Relaxed surfaces of ScTaO4 (P2/c)

Miller indices refer to the conventional cell with roughly a = 4.8 Å, b = 5.7 Å, c = 5.1 Å, beta = 91.4°. A slab's termination, or an adsorbate's site, needn't be the most stable one. Unless it was free, the lattice is the bulk crystal's, which may come from another functional.

A (11-1) slab with OH added as an adsorbate (1 H, 25 O, 6 Sc and 6 Ta atoms, net moment 1 μB), relaxed in r2SCAN with the first 18 atoms held:
38
Lattice="6.9288 0 0 -3.2467 6.7032 0 0 0 23.2572" pbc="T T F"
O 4.778 3.403 6.311
O 0.517 3.264 6.458
O 2.883 1.273 6.571
O 5.821 0.805 7.122
Sc 0.955 1.38 7.161
O -2.108 5.896 7.192
Ta -0.701 4.418 7.283
Ta 4.307 1.979 7.449
Sc 2.871 5.45 7.658
O 0.763 5.498 8.008
O 2.979 3.478 8.343
O -1.165 3.326 8.702
O 1.148 1.499 9.202
O 3.906 1.372 9.354
O 2.981 6.08 9.591
Sc 0.88 6.153 9.998
Ta 2.551 2.784 10.114
O -1.131 5.663 10.295
O 1.148 4.01 10.445
Ta 0.687 0.17 10.638
Sc -0.851 3.503 10.776
O 3.972 3.556 11.152
O -0.653 1.565 11.42
O 2.109 1.435 11.533
O 1.171 6.257 12.147
O 3.874 6.139 12.393
O -0.728 4.168 12.737
Sc 4.107 4.194 13.081
Ta 5.825 0.896 13.328
Sc 2.273 1.652 13.54
O 2.165 3.75 13.486
O 4.37 2.129 13.614
Ta 0.613 5.004 13.913
O -0.51 6.507 14.131
O 0.342 1.627 14.194
O 2.124 6.205 14.51
H 0.085 3.134 15.483
O 0.085 4.104 15.49

A (11-1) slab with OH added as an adsorbate (1 H, 25 O, 6 Sc and 6 Ta atoms, net moment 1 μB), relaxed in r2SCAN with the first 18 atoms held:
38
Lattice="6.9288 0 0 -3.2467 6.7032 0 0 0 23.2572" pbc="T T F"
O 4.778 3.403 6.311
O 0.517 3.264 6.458
O 2.883 1.273 6.571
O 5.821 0.805 7.122
Sc 0.955 1.38 7.161
O -2.108 5.896 7.192
Ta -0.701 4.418 7.283
Ta 4.307 1.979 7.449
Sc 2.871 5.45 7.658
O 0.763 5.498 8.008
O 2.979 3.478 8.343
O -1.165 3.326 8.702
O 1.148 1.499 9.202
O 3.906 1.372 9.354
O 2.981 6.08 9.591
Sc 0.88 6.153 9.998
Ta 2.551 2.784 10.114
O -1.131 5.663 10.295
O 1.15 4.014 10.447
Ta 0.685 0.16 10.644
Sc -0.843 3.474 10.745
O 3.986 3.547 11.148
O -0.693 1.544 11.396
O 2.074 1.464 11.524
O 1.088 6.304 12.214
O 3.897 6.131 12.386
O -0.694 4.128 12.723
Sc 4.181 4.202 13.059
Ta 5.806 0.906 13.314
Sc 2.273 1.696 13.503
O 2.208 3.766 13.451
O 4.379 2.165 13.648
Ta 0.719 4.995 13.767
O -0.505 6.523 14.034
O 0.365 1.635 14.109
O 2.155 6.219 14.519
O 0.132 4.413 15.497
H -0.038 4.964 16.262

A (11-1) slab with OH added as an adsorbate (1 H, 25 O, 6 Sc and 6 Ta atoms, net moment 1 μB), relaxed in r2SCAN with the first 18 atoms held:
38
Lattice="6.9288 0 0 -3.2467 6.7032 0 0 0 23.2572" pbc="T T F"
O 4.778 3.403 6.311
O 0.517 3.264 6.458
O 2.883 1.273 6.571
O 5.821 0.805 7.122
Sc 0.955 1.38 7.161
O -2.108 5.896 7.192
Ta -0.701 4.418 7.283
Ta 4.307 1.979 7.449
Sc 2.871 5.45 7.658
O 0.763 5.498 8.008
O 2.979 3.478 8.343
O -1.165 3.326 8.702
O 1.148 1.499 9.202
O 3.906 1.372 9.354
O 2.981 6.08 9.591
Sc 0.88 6.153 9.998
Ta 2.551 2.784 10.114
O -1.131 5.663 10.295
O 1.119 3.989 10.46
Ta 0.692 0.164 10.644
Sc -0.916 3.503 10.746
O 3.938 3.565 11.166
O -0.671 1.581 11.408
O 2.09 1.446 11.561
O 1.175 6.298 12.07
O 3.923 6.173 12.408
O -0.728 4.163 12.731
Sc 4.135 4.245 13.23
Ta 5.852 0.965 13.294
Ta 0.739 5.178 13.468
Sc 2.282 1.618 13.566
O 4.34 2.127 13.613
O 2.098 3.753 13.573
O 0.359 1.641 14.192
O -0.519 6.398 14.341
O 2.086 6.272 14.47
O -2.081 5.002 15.045
H -2.485 5.794 15.424

A (11-1) slab with OH added as an adsorbate (1 H, 25 O, 6 Sc and 6 Ta atoms, net moment 1 μB), relaxed in r2SCAN with the first 18 atoms held:
38
Lattice="6.9288 0 0 -3.2467 6.7032 0 0 0 23.2572" pbc="T T F"
O 4.778 3.403 6.311
O 0.517 3.264 6.458
O 2.883 1.273 6.571
O 5.821 0.805 7.122
Sc 0.955 1.38 7.161
O -2.108 5.896 7.192
Ta -0.701 4.418 7.283
Ta 4.307 1.979 7.449
Sc 2.871 5.45 7.658
O 0.763 5.498 8.008
O 2.979 3.478 8.343
O -1.165 3.326 8.702
O 1.148 1.499 9.202
O 3.906 1.372 9.354
O 2.981 6.08 9.591
Sc 0.88 6.153 9.998
Ta 2.551 2.784 10.114
O -1.131 5.663 10.295
O 1.117 3.985 10.421
Ta 0.697 0.169 10.637
Sc -0.9 3.498 10.712
O 3.93 3.589 11.178
O -0.691 1.581 11.352
O 2.07 1.467 11.549
O 1.159 6.285 12.119
O 3.929 6.184 12.409
O -0.76 4.327 12.622
Ta 5.783 0.928 13.213
Sc 4.068 4.239 13.161
O 4.356 2.171 13.529
Sc 2.237 1.71 13.567
O 2.132 3.82 13.651
Ta 0.644 5.327 13.711
O 0.269 1.725 14.096
O -0.53 6.627 14.325
O 2.126 6.315 14.524
H -0.329 3.09 14.661
O -0.658 4.033 14.76

A (11-1) slab (24 O, 6 Sc and 6 Ta atoms), relaxed in HSE06+D4 with the first 18 atoms held:
36
Lattice="6.9288 0 0 -3.2467 6.7032 0 0 0 23.2572" pbc="T T F"
O 4.778 3.403 6.311
O 0.517 3.264 6.458
O 2.883 1.273 6.571
O 5.821 0.805 7.122
Sc 0.955 1.38 7.161
O -2.108 5.896 7.192
Ta -0.701 4.418 7.283
Ta 4.307 1.979 7.449
Sc 2.871 5.45 7.658
O 0.763 5.498 8.008
O 2.979 3.478 8.343
O -1.165 3.326 8.702
O 1.148 1.499 9.202
O 3.906 1.372 9.354
O 2.981 6.08 9.591
Sc 0.88 6.153 9.998
Ta 2.551 2.784 10.114
O -1.131 5.663 10.295
O 1.134 3.994 10.455
Ta 0.697 0.17 10.629
Sc -0.873 3.505 10.745
O 3.956 3.573 11.145
O -0.649 1.585 11.385
O 2.097 1.458 11.54
O 1.174 6.335 12.032
O -2.989 6.178 12.39
O -0.76 4.168 12.726
Sc 4.064 4.207 13.062
Ta 5.87 0.976 13.276
Ta 0.706 5.246 13.445
O 2.117 3.77 13.533
Sc 2.297 1.586 13.572
O 4.358 2.153 13.595
O 0.369 1.675 14.144
O -0.509 6.401 14.252
O 2.144 6.26 14.413

A (11-1) slab with OH added as an adsorbate (1 H, 25 O, 6 Sc and 6 Ta atoms, net moment 1 μB), relaxed in HSE06+D4 with the first 18 atoms held:
38
Lattice="6.9288 0 0 -3.2467 6.7032 0 0 0 23.2572" pbc="T T F"
O 4.778 3.403 6.311
O 0.517 3.264 6.458
O 2.883 1.273 6.571
O 5.821 0.805 7.122
Sc 0.955 1.38 7.161
O -2.108 5.896 7.192
Ta -0.701 4.418 7.283
Ta 4.307 1.979 7.449
Sc 2.871 5.45 7.658
O 0.763 5.498 8.008
O 2.979 3.478 8.343
O -1.165 3.326 8.702
O 1.148 1.499 9.202
O 3.906 1.372 9.354
O 2.981 6.08 9.591
Sc 0.88 6.153 9.998
Ta 2.551 2.784 10.114
O -1.131 5.663 10.295
O 1.124 3.988 10.452
Ta 0.694 0.164 10.628
Sc -0.906 3.501 10.733
O 3.945 3.559 11.15
O -0.663 1.58 11.387
O 2.088 1.448 11.545
O 1.178 6.304 12.047
O 3.911 6.17 12.38
O -0.723 4.164 12.701
Sc 4.138 4.243 13.182
Ta 5.853 0.962 13.261
Ta 0.739 5.184 13.438
Sc 2.286 1.622 13.542
O 2.104 3.761 13.539
O 4.344 2.126 13.576
O 0.364 1.635 14.147
O -0.531 6.396 14.281
O 2.083 6.271 14.433
O -2.052 5.025 14.996
H -2.462 5.817 15.365
